Relaxed structures from a DFT study of C at the coincidence interface of Mo(110) with N-terminated WC-type TaN(0001)

They can include metastable forms and reference structures, such as a clean host or a free molecule. Learned potentials proposed many of the starting structures, and made any amorphous part.

A slab (CMo89N56Ta42), relaxed in r2SCAN with the first 43 atoms held:
188
Lattice="0 7.7175 0 -13.6428 0 0 0 0 34.03" pbc="T T F"
Ta -7.311 0.34 13.397
Ta -13.247 1.516 13.412
Ta -2.503 2.002 13.376
Ta -5.38 2.527 13.371
Ta -8.296 3.112 13.43
Ta -0.578 4.255 13.393
Ta -3.467 4.739 13.373
Ta -6.343 5.292 13.394
Ta -12.262 6.477 13.447
Ta -1.54 6.986 13.381
Ta -4.421 7.488 13.366
Ta -10.272 0.92 13.471
Ta -11.268 3.704 13.487
Ta -9.288 5.874 13.455
N -6.949 1.996 14.668
N -7.91 4.771 14.691
N -5.987 6.945 14.685
N -8.869 7.511 14.684
N -12.034 0.483 14.808
N -1.248 0.929 14.797
N -4.09 1.382 14.767
N -9.873 2.564 14.752
N -13.005 3.226 14.801
N -2.207 3.646 14.785
N -5.044 4.138 14.751
N -0.305 5.943 14.792
N -3.147 6.373 14.777
N -10.993 5.407 14.867
Mo -2.553 1.939 16.229
Mo -5.4 2.187 16.242
Mo -0.736 4.326 16.245
Mo -3.5 4.634 16.224
Mo -1.613 6.983 16.233
Mo -4.436 7.294 16.222
Mo -13.432 1.659 16.27
Mo -9.119 4.539 16.331
Mo -6.352 4.677 16.347
Mo -12.505 6.724 16.314
Mo -10.798 1.793 16.408
Mo -8.129 2.03 16.39
Mo -9.86 7.12 16.394
Mo -7.203 7.239 16.376
Mo -11.783 4.179 16.456
N -1.13 0.949 6.517
N -4.054 1.506 6.498
N -6.981 2.057 6.526
N -12.825 3.148 6.547
N -2.103 3.708 6.507
N -5.03 4.264 6.503
N -7.955 4.81 6.543
N -0.156 5.907 6.531
N -3.078 6.466 6.499
N -6.006 7.019 6.512
N -11.852 0.388 6.557
N -9.903 2.596 6.564
N -10.877 5.349 6.565
N -8.93 7.561 6.554
Ta -2.456 2.037 7.529
Ta -5.387 2.59 7.528
Ta -3.432 4.795 7.524
Ta -6.365 5.344 7.542
Ta -1.482 6.996 7.541
Ta -4.409 7.552 7.521
Ta -7.343 0.38 7.556
Ta -10.27 0.921 7.597
Ta -13.18 1.476 7.572
Ta -8.321 3.133 7.576
Ta -11.241 3.676 7.6
Ta -0.509 4.236 7.557
Ta -9.296 5.885 7.591
Ta -12.211 6.433 7.588
N -1.174 0.915 9.124
N -4.11 1.458 9.104
N -7.05 2.009 9.132
N -2.151 3.668 9.113
N -5.091 4.213 9.109
N -8.026 4.767 9.15
N -0.197 5.879 9.139
N -3.13 6.421 9.106
N -6.072 6.968 9.118
N -11.9 0.367 9.166
N -9.968 2.568 9.173
N -12.867 3.125 9.156
N -10.934 5.325 9.175
N -8.999 7.525 9.162
Ta -7.361 0.352 10.521
Ta -13.203 1.473 10.536
Ta -2.483 2.011 10.494
Ta -5.409 2.554 10.493
Ta -8.336 3.112 10.542
Ta -0.534 4.226 10.519
Ta -3.458 4.762 10.489
Ta -6.385 5.311 10.509
Ta -1.508 6.977 10.504
Ta -4.433 7.515 10.487
Ta -10.284 0.916 10.566
Ta -11.256 3.676 10.572
Ta -9.31 5.872 10.559
Ta -12.229 6.434 10.555
N -4.101 1.441 11.929
N -2.164 3.663 11.944
N -5.073 4.197 11.937
N -3.132 6.407 11.933
N -6.044 6.954 11.939
N -11.914 0.385 12.007
N -1.191 0.92 11.956
N -7.023 2.002 11.95
N -9.959 2.572 12.016
N -12.885 3.145 11.994
N -8.001 4.765 11.974
N -10.94 5.336 12.027
N -0.218 5.894 11.973
N -8.982 7.523 11.99
Mo -0.849 0.585 18.499
Mo -6.305 0.712 18.496
Mo -3.576 0.687 18.475
Mo -1.768 3.199 18.493
Mo -7.24 3.281 18.495
Mo -4.483 3.28 18.485
Mo -13.588 5.703 18.542
Mo -8.163 5.827 18.526
Mo -2.667 5.808 18.475
Mo -5.399 5.856 18.48
Mo -11.802 0.55 18.592
Mo -9.061 0.657 18.603
Mo -12.71 3.113 18.618
Mo -9.972 3.192 18.624
Mo -10.878 5.728 18.61
Mo -2.693 1.946 20.736
Mo -5.416 1.982 20.739
Mo -3.606 4.538 20.736
Mo -4.504 7.116 20.734
Mo -1.789 7.081 20.742
Mo -13.614 1.924 20.768
Mo -10.863 1.914 20.814
Mo -8.122 1.945 20.792
Mo -11.791 4.487 20.809
Mo -9.032 4.5 20.792
Mo -6.318 4.547 20.76
Mo -0.889 4.509 20.761
Mo -12.706 7.063 20.779
Mo -9.949 7.065 20.796
Mo -7.22 7.099 20.773
Mo -11.791 0.638 23.001
Mo -3.612 0.647 22.96
Mo -0.888 0.642 22.984
Mo -9.038 0.655 23.015
Mo -6.32 0.652 23
Mo -12.707 3.214 22.993
Mo -9.96 3.218 23.011
Mo -7.23 3.228 23.012
Mo -4.512 3.222 22.972
Mo -1.798 3.22 22.971
Mo -13.615 5.782 22.98
Mo -10.869 5.788 23.001
Mo -8.136 5.795 23.02
Mo -5.429 5.788 23.002
Mo -2.702 5.797 22.979
Mo -13.611 1.936 25.227
Mo -10.879 1.935 25.233
Mo -8.143 1.932 25.241
Mo -5.444 1.944 25.208
Mo -2.69 1.923 25.203
Mo -11.786 4.507 25.213
Mo -3.601 4.509 25.217
Mo -0.875 4.503 25.238
Mo -12.703 7.069 25.223
Mo -9.969 7.084 25.231
Mo -7.234 7.086 25.236
Mo -4.502 7.09 25.239
Mo -1.765 7.087 25.187
Mo -9.031 4.495 25.256
Mo -6.33 4.496 25.291
Mo -11.814 0.615 27.349
Mo -9.077 0.592 27.312
Mo -3.609 0.629 27.327
Mo -0.883 0.64 27.34
Mo -6.291 0.735 27.337
Mo -10.058 3.23 27.339
Mo -12.651 3.193 27.372
Mo -1.761 3.165 27.353
Mo -4.379 3.256 27.376
Mo -13.581 5.75 27.361
Mo -10.884 5.77 27.357
Mo -2.703 5.781 27.411
Mo -8.228 5.853 27.361
Mo -5.564 5.947 27.413
C -4.159 4.899 28.469

A slab (CMo89N56Ta42), relaxed in r2SCAN with the first 43 atoms held:
188
Lattice="0 7.7175 0 -13.6428 0 0 0 0 34.03" pbc="T T F"
Ta -7.311 0.34 13.397
Ta -13.247 1.516 13.412
Ta -2.503 2.002 13.376
Ta -5.38 2.527 13.371
Ta -8.296 3.112 13.43
Ta -0.578 4.255 13.393
Ta -3.467 4.739 13.373
Ta -6.343 5.292 13.394
Ta -12.262 6.477 13.447
Ta -1.54 6.986 13.381
Ta -4.421 7.488 13.366
Ta -10.272 0.92 13.471
Ta -11.268 3.704 13.487
Ta -9.288 5.874 13.455
N -6.949 1.996 14.668
N -7.91 4.771 14.691
N -5.987 6.945 14.685
N -8.869 7.511 14.684
N -12.034 0.483 14.808
N -1.248 0.929 14.797
N -4.09 1.382 14.767
N -9.873 2.564 14.752
N -13.005 3.226 14.801
N -2.207 3.646 14.785
N -5.044 4.138 14.751
N -0.305 5.943 14.792
N -3.147 6.373 14.777
N -10.993 5.407 14.867
Mo -2.553 1.939 16.229
Mo -5.4 2.187 16.242
Mo -0.736 4.326 16.245
Mo -3.5 4.634 16.224
Mo -1.613 6.983 16.233
Mo -4.436 7.294 16.222
Mo -13.432 1.659 16.27
Mo -9.119 4.539 16.331
Mo -6.352 4.677 16.347
Mo -12.505 6.724 16.314
Mo -10.798 1.793 16.408
Mo -8.129 2.03 16.39
Mo -9.86 7.12 16.394
Mo -7.203 7.239 16.376
Mo -11.783 4.179 16.456
C -12.323 1.793 5.796
N -11.969 0.631 6.144
N -12.78 2.916 6.132
N -1.178 0.94 6.546
N -4.106 1.495 6.488
N -7.013 2.075 6.55
N -2.111 3.673 6.472
N -5.045 4.263 6.521
N -10.943 5.379 6.525
N -0.18 5.909 6.481
N -3.146 6.484 6.504
N -6.049 7.006 6.518
N -9.006 7.546 6.546
N -10.018 2.583 6.551
N -7.968 4.788 6.551
Ta -2.462 2.047 7.47
Ta -5.413 2.588 7.528
Ta -3.377 4.788 7.513
Ta -6.39 5.339 7.533
Ta -1.462 6.935 7.539
Ta -4.436 7.554 7.515
Ta -7.394 0.391 7.559
Ta -10.235 0.932 7.633
Ta -8.419 3.106 7.595
Ta -11.233 3.736 7.646
Ta -0.478 4.253 7.577
Ta -9.322 5.861 7.564
Ta -12.223 6.444 7.562
Ta -13.272 1.447 7.735
N -11.891 0.369 9.129
N -1.15 0.909 9.148
N -4.113 1.449 9.095
N -7.051 2.004 9.144
N -12.862 3.135 9.136
N -2.146 3.68 9.104
N -5.103 4.2 9.103
N -0.201 5.864 9.122
N -3.119 6.408 9.108
N -6.075 6.965 9.111
N -9.945 2.583 9.185
N -8.03 4.775 9.157
N -10.927 5.326 9.168
N -8.984 7.551 9.162
Ta -7.357 0.353 10.525
Ta -2.486 2.009 10.486
Ta -5.412 2.55 10.493
Ta -8.33 3.117 10.549
Ta -0.534 4.225 10.511
Ta -3.463 4.758 10.485
Ta -6.387 5.31 10.507
Ta -12.226 6.435 10.54
Ta -1.51 6.973 10.507
Ta -4.432 7.51 10.483
Ta -10.282 0.92 10.566
Ta -13.197 1.475 10.553
Ta -11.255 3.68 10.573
Ta -9.307 5.88 10.554
N -4.1 1.44 11.925
N -2.165 3.66 11.938
N -5.075 4.195 11.937
N -3.133 6.404 11.931
N -6.042 6.952 11.939
N -11.912 0.383 12.007
N -1.194 0.919 11.958
N -7.021 2.002 11.954
N -9.96 2.574 12.017
N -12.885 3.149 11.997
N -8.001 4.77 11.975
N -10.941 5.34 12.024
N -0.216 5.893 11.968
N -8.982 7.526 11.991
Mo -0.846 0.585 18.5
Mo -6.304 0.712 18.494
Mo -3.574 0.687 18.474
Mo -1.765 3.198 18.495
Mo -7.239 3.282 18.494
Mo -4.482 3.279 18.48
Mo -13.588 5.702 18.544
Mo -8.164 5.827 18.525
Mo -2.664 5.804 18.477
Mo -5.399 5.854 18.477
Mo -11.802 0.55 18.596
Mo -9.06 0.66 18.605
Mo -12.705 3.112 18.619
Mo -9.972 3.195 18.625
Mo -10.877 5.728 18.612
Mo -5.414 1.981 20.74
Mo -2.686 1.953 20.734
Mo -3.599 4.54 20.729
Mo -4.498 7.12 20.732
Mo -1.784 7.085 20.745
Mo -13.615 1.923 20.777
Mo -10.866 1.917 20.818
Mo -8.126 1.94 20.788
Mo -11.795 4.486 20.81
Mo -9.033 4.499 20.796
Mo -6.315 4.546 20.759
Mo -0.879 4.509 20.762
Mo -12.699 7.062 20.787
Mo -9.951 7.062 20.801
Mo -7.214 7.1 20.768
Mo -11.789 0.641 23.009
Mo -3.601 0.646 22.954
Mo -0.878 0.645 22.985
Mo -9.041 0.655 23.005
Mo -6.318 0.654 22.98
Mo -12.699 3.215 23.009
Mo -9.963 3.222 23.009
Mo -7.218 3.241 23.009
Mo -4.505 3.218 22.973
Mo -1.796 3.22 22.983
Mo -13.616 5.789 22.999
Mo -10.865 5.791 23.018
Mo -8.136 5.806 23.014
Mo -5.424 5.786 22.981
Mo -2.692 5.793 22.965
Mo -13.608 1.937 25.245
Mo -8.143 1.922 25.178
Mo -5.431 1.953 25.211
Mo -2.688 1.952 25.199
Mo -11.785 4.501 25.249
Mo -3.621 4.538 25.223
Mo -0.875 4.512 25.234
Mo -9.961 7.059 25.229
Mo -7.194 7.068 25.235
Mo -4.492 7.091 25.156
Mo -1.793 7.103 25.241
Mo -10.861 1.908 25.264
Mo -9.024 4.478 25.252
Mo -6.314 4.509 25.267
Mo -12.698 7.075 25.25
Mo -3.683 0.707 27.34
Mo -9.951 3.15 27.326
Mo -1.81 3.233 27.34
Mo -4.41 3.287 27.313
Mo -8.246 5.7 27.336
Mo -2.714 5.855 27.312
Mo -11.781 0.613 27.364
Mo -8.975 0.56 27.36
Mo -0.887 0.677 27.356
Mo -12.669 3.234 27.361
Mo -10.859 5.772 27.354
Mo 0 5.778 27.357
Mo -6.751 1.771 27.518
Mo -5.878 7.168 27.527

A slab (CMo89N56Ta42), relaxed in r2SCAN with the first 43 atoms held:
188
Lattice="0 7.7175 0 -13.6428 0 0 0 0 34.03" pbc="T T F"
Ta -7.311 0.34 13.397
Ta -13.247 1.516 13.412
Ta -2.503 2.002 13.376
Ta -5.38 2.527 13.371
Ta -8.296 3.112 13.43
Ta -0.578 4.255 13.393
Ta -3.467 4.739 13.373
Ta -6.343 5.292 13.394
Ta -12.262 6.477 13.447
Ta -1.54 6.986 13.381
Ta -4.421 7.488 13.366
Ta -10.272 0.92 13.471
Ta -11.268 3.704 13.487
Ta -9.288 5.874 13.455
N -6.949 1.996 14.668
N -7.91 4.771 14.691
N -5.987 6.945 14.685
N -8.869 7.511 14.684
N -12.034 0.483 14.808
N -1.248 0.929 14.797
N -4.09 1.382 14.767
N -9.873 2.564 14.752
N -13.005 3.226 14.801
N -2.207 3.646 14.785
N -5.044 4.138 14.751
N -0.305 5.943 14.792
N -3.147 6.373 14.777
N -10.993 5.407 14.867
Mo -2.553 1.939 16.229
Mo -5.4 2.187 16.242
Mo -0.736 4.326 16.245
Mo -3.5 4.634 16.224
Mo -1.613 6.983 16.233
Mo -4.436 7.294 16.222
Mo -13.432 1.659 16.27
Mo -9.119 4.539 16.331
Mo -6.352 4.677 16.347
Mo -12.505 6.724 16.314
Mo -10.798 1.793 16.408
Mo -8.129 2.03 16.39
Mo -9.86 7.12 16.394
Mo -7.203 7.239 16.376
Mo -11.783 4.179 16.456
C -3.786 3.151 6.061
N -4.037 1.806 6.306
N -2.491 3.597 6.289
N -4.826 4.038 6.293
N -11.886 0.35 6.545
N -1.172 0.958 6.52
N -7.025 2.033 6.534
N -12.895 3.123 6.53
N -7.93 4.754 6.524
N -0.217 5.877 6.504
N -3.124 6.52 6.486
N -6.004 7.025 6.476
N -8.994 7.551 6.547
N -9.954 2.572 6.563
N -10.876 5.356 6.578
Ta -7.337 0.312 7.541
Ta -13.175 1.467 7.549
Ta -8.341 3.13 7.546
Ta -1.481 6.972 7.499
Ta -4.423 7.582 7.536
Ta -10.287 0.908 7.579
Ta -2.385 1.976 7.62
Ta -5.516 2.546 7.619
Ta -11.296 3.683 7.594
Ta -0.534 4.228 7.596
Ta -3.433 4.934 7.619
Ta -6.309 5.354 7.566
Ta -9.238 5.853 7.571
Ta -12.24 6.379 7.589
N -1.156 0.918 9.139
N -4.106 1.462 9.081
N -7.044 2.006 9.138
N -2.142 3.682 9.092
N -5.088 4.23 9.089
N -8.023 4.773 9.143
N -0.188 5.86 9.138
N -3.136 6.443 9.136
N -6.068 6.954 9.109
N -11.893 0.362 9.152
N -9.969 2.563 9.164
N -12.865 3.135 9.152
N -10.946 5.311 9.177
N -8.988 7.514 9.153
Ta -7.363 0.349 10.519
Ta -13.197 1.471 10.534
Ta -2.481 2.017 10.499
Ta -5.408 2.559 10.5
Ta -8.338 3.11 10.538
Ta -0.533 4.225 10.52
Ta -3.458 4.765 10.496
Ta -6.386 5.31 10.505
Ta -1.504 6.98 10.504
Ta -4.434 7.522 10.488
Ta -10.281 0.911 10.559
Ta -11.256 3.672 10.57
Ta -9.314 5.868 10.552
Ta -12.227 6.43 10.553
N -4.1 1.444 11.93
N -7.024 2.002 11.949
N -2.164 3.664 11.946
N -5.074 4.198 11.938
N -3.132 6.413 11.933
N -6.044 6.954 11.937
N -11.912 0.385 12.006
N -1.189 0.92 11.955
N -9.957 2.569 12.013
N -12.886 3.144 11.994
N -8.002 4.763 11.97
N -10.94 5.333 12.027
N -0.217 5.893 11.972
N -8.981 7.521 11.986
Mo -0.846 0.586 18.5
Mo -6.305 0.712 18.494
Mo -3.575 0.687 18.473
Mo -1.766 3.199 18.495
Mo -7.24 3.282 18.494
Mo -4.483 3.28 18.48
Mo -13.589 5.703 18.544
Mo -8.165 5.828 18.525
Mo -2.665 5.805 18.478
Mo -5.4 5.855 18.477
Mo -11.802 0.551 18.596
Mo -9.061 0.661 18.605
Mo -12.706 3.113 18.619
Mo -9.973 3.195 18.625
Mo -10.877 5.729 18.612
Mo -5.415 1.982 20.74
Mo -2.687 1.954 20.735
Mo -3.601 4.541 20.729
Mo -4.5 7.121 20.733
Mo -1.786 7.086 20.745
Mo -13.616 1.924 20.777
Mo -10.867 1.918 20.818
Mo -8.127 1.941 20.788
Mo -11.796 4.487 20.81
Mo -9.034 4.5 20.796
Mo -6.317 4.547 20.76
Mo -0.881 4.51 20.762
Mo -12.7 7.063 20.787
Mo -9.953 7.063 20.802
Mo -7.215 7.1 20.769
Mo -11.791 0.642 23.009
Mo -3.603 0.647 22.955
Mo -0.88 0.647 22.986
Mo -9.043 0.657 23.005
Mo -6.32 0.656 22.98
Mo -12.7 3.216 23.009
Mo -9.964 3.223 23.009
Mo -7.219 3.243 23.01
Mo -4.507 3.219 22.974
Mo -1.798 3.222 22.983
Mo -13.618 5.791 22.999
Mo -10.867 5.793 23.018
Mo -8.137 5.807 23.014
Mo -5.425 5.787 22.982
Mo -2.693 5.794 22.965
Mo -13.61 1.939 25.245
Mo -8.146 1.924 25.179
Mo -5.434 1.953 25.214
Mo -2.69 1.954 25.199
Mo -11.787 4.503 25.249
Mo -3.623 4.54 25.223
Mo -0.877 4.514 25.234
Mo -9.964 7.061 25.229
Mo -7.197 7.069 25.234
Mo -4.494 7.092 25.157
Mo -1.795 7.105 25.241
Mo -10.863 1.91 25.264
Mo -9.026 4.48 25.253
Mo -6.316 4.51 25.267
Mo -12.7 7.077 25.251
Mo -3.684 0.711 27.341
Mo -9.954 3.153 27.327
Mo -1.811 3.235 27.341
Mo -4.409 3.289 27.315
Mo -8.248 5.705 27.336
Mo -2.715 5.858 27.312
Mo -11.784 0.616 27.365
Mo -8.977 0.564 27.359
Mo -0.889 0.68 27.356
Mo -12.671 3.237 27.362
Mo -10.861 5.775 27.355
Mo -0.002 5.78 27.357
Mo -6.753 1.777 27.52
Mo -5.881 7.175 27.527

A slab (CMo88N56Ta42), relaxed in r2SCAN with the first 43 atoms held:
187
Lattice="0 7.7175 0 -13.6428 0 0 0 0 34.03" pbc="T T F"
Ta -7.311 0.34 13.397
Ta -13.247 1.516 13.412
Ta -2.503 2.002 13.376
Ta -5.38 2.527 13.371
Ta -8.296 3.112 13.43
Ta -0.578 4.255 13.393
Ta -3.467 4.739 13.373
Ta -6.343 5.292 13.394
Ta -12.262 6.477 13.447
Ta -1.54 6.986 13.381
Ta -4.421 7.488 13.366
Ta -10.272 0.92 13.471
Ta -11.268 3.704 13.487
Ta -9.288 5.874 13.455
N -6.949 1.996 14.668
N -7.91 4.771 14.691
N -5.987 6.945 14.685
N -8.869 7.511 14.684
N -12.034 0.483 14.808
N -1.248 0.929 14.797
N -4.09 1.382 14.767
N -9.873 2.564 14.752
N -13.005 3.226 14.801
N -2.207 3.646 14.785
N -5.044 4.138 14.751
N -0.305 5.943 14.792
N -3.147 6.373 14.777
N -10.993 5.407 14.867
Mo -2.553 1.939 16.229
Mo -5.4 2.187 16.242
Mo -0.736 4.326 16.245
Mo -3.5 4.634 16.224
Mo -1.613 6.983 16.233
Mo -4.436 7.294 16.222
Mo -13.432 1.659 16.27
Mo -9.119 4.539 16.331
Mo -6.352 4.677 16.347
Mo -12.505 6.724 16.314
Mo -10.798 1.793 16.408
Mo -8.129 2.03 16.39
Mo -9.86 7.12 16.394
Mo -7.203 7.239 16.376
Mo -11.783 4.179 16.456
N -1.129 0.949 6.517
N -4.054 1.506 6.498
N -6.981 2.057 6.526
N -12.824 3.148 6.547
N -2.103 3.708 6.507
N -5.029 4.264 6.503
N -7.955 4.81 6.543
N -0.156 5.907 6.531
N -3.078 6.466 6.499
N -6.005 7.019 6.512
N -11.851 0.388 6.557
N -9.903 2.596 6.564
N -10.877 5.35 6.565
N -8.93 7.561 6.554
Ta -2.456 2.037 7.529
Ta -5.387 2.59 7.528
Ta -3.432 4.795 7.524
Ta -6.365 5.344 7.542
Ta -1.482 6.996 7.541
Ta -4.409 7.552 7.521
Ta -7.343 0.38 7.557
Ta -10.27 0.921 7.598
Ta -13.18 1.476 7.572
Ta -8.321 3.133 7.576
Ta -11.241 3.676 7.6
Ta -0.509 4.236 7.557
Ta -9.296 5.885 7.591
Ta -12.211 6.433 7.588
N -1.173 0.915 9.124
N -4.11 1.458 9.104
N -7.05 2.009 9.132
N -2.151 3.668 9.113
N -5.091 4.213 9.109
N -8.026 4.767 9.15
N -0.197 5.879 9.14
N -3.129 6.421 9.106
N -6.072 6.968 9.118
N -11.9 0.367 9.166
N -9.968 2.568 9.173
N -12.867 3.125 9.156
N -10.934 5.325 9.175
N -8.999 7.526 9.162
Ta -7.361 0.352 10.521
Ta -13.203 1.473 10.536
Ta -2.483 2.011 10.494
Ta -5.409 2.554 10.493
Ta -8.336 3.112 10.542
Ta -0.533 4.226 10.519
Ta -3.458 4.762 10.489
Ta -6.385 5.311 10.509
Ta -1.508 6.977 10.504
Ta -4.433 7.515 10.487
Ta -10.284 0.916 10.566
Ta -11.256 3.676 10.572
Ta -9.31 5.872 10.559
Ta -12.229 6.434 10.555
N -4.101 1.441 11.929
N -2.164 3.663 11.943
N -5.073 4.197 11.937
N -3.132 6.407 11.933
N -6.044 6.954 11.939
N -11.914 0.385 12.007
N -1.191 0.92 11.956
N -7.022 2.002 11.95
N -9.959 2.572 12.016
N -12.885 3.145 11.994
N -8.001 4.765 11.974
N -10.94 5.336 12.027
N -0.218 5.894 11.973
N -8.982 7.523 11.99
Mo -0.848 0.584 18.498
Mo -6.308 0.71 18.498
Mo -3.58 0.686 18.475
Mo -1.772 3.199 18.492
Mo -7.243 3.279 18.498
Mo -4.487 3.278 18.482
Mo -13.592 5.7 18.541
Mo -8.165 5.825 18.53
Mo -2.669 5.805 18.476
Mo -5.404 5.853 18.478
Mo -11.803 0.55 18.596
Mo -9.06 0.659 18.604
Mo -12.708 3.113 18.617
Mo -9.973 3.192 18.623
Mo -10.878 5.727 18.613
Mo -2.693 1.948 20.731
Mo -5.424 1.98 20.745
Mo -3.612 4.538 20.734
Mo -4.508 7.117 20.737
Mo -1.793 7.083 20.741
Mo -13.626 1.924 20.765
Mo -10.866 1.913 20.812
Mo -8.129 1.941 20.794
Mo -11.794 4.479 20.808
Mo -9.031 4.496 20.802
Mo -6.323 4.543 20.767
Mo -0.887 4.508 20.757
Mo -12.702 7.059 20.784
Mo -9.953 7.058 20.796
Mo -7.219 7.096 20.774
Mo -11.812 0.649 22.982
Mo -6.332 0.641 22.992
Mo -3.612 0.64 22.951
Mo -0.887 0.638 22.976
Mo -9.04 0.66 23.005
Mo -12.702 3.209 23
Mo -9.957 3.223 23.019
Mo -7.226 3.237 23.036
Mo -4.514 3.207 22.97
Mo -1.804 3.214 22.977
Mo -13.625 5.784 22.986
Mo -10.868 5.775 23.003
Mo -8.15 5.796 23.03
Mo -5.445 5.785 23.005
Mo -2.699 5.783 22.962
Mo -10.051 7.115 25.118
Mo -13.612 1.937 25.231
Mo -8.146 1.911 25.236
Mo -5.427 1.927 25.21
Mo -2.683 1.934 25.186
Mo -11.782 4.513 25.245
Mo -3.615 4.518 25.22
Mo -0.88 4.505 25.232
Mo -12.715 7.068 25.233
Mo -4.484 7.075 25.153
Mo -1.794 7.092 25.231
Mo -10.867 1.95 25.269
Mo -8.996 4.533 25.337
Mo -6.289 4.454 25.252
Mo -7.228 6.999 25.341
C -8.797 6.187 26.72
Mo -8.997 0.483 27.302
Mo -11.807 0.594 27.332
Mo -3.695 0.623 27.335
Mo -10.057 3.098 27.336
Mo -4.359 3.241 27.316
Mo -1.81 3.212 27.344
Mo -10.803 5.789 27.314
Mo -2.706 5.82 27.314
Mo -0.878 0.677 27.356
Mo -12.686 3.242 27.367
Mo -13.636 5.773 27.354
Mo -6.65 1.611 27.521
Mo -5.869 7.038 27.499
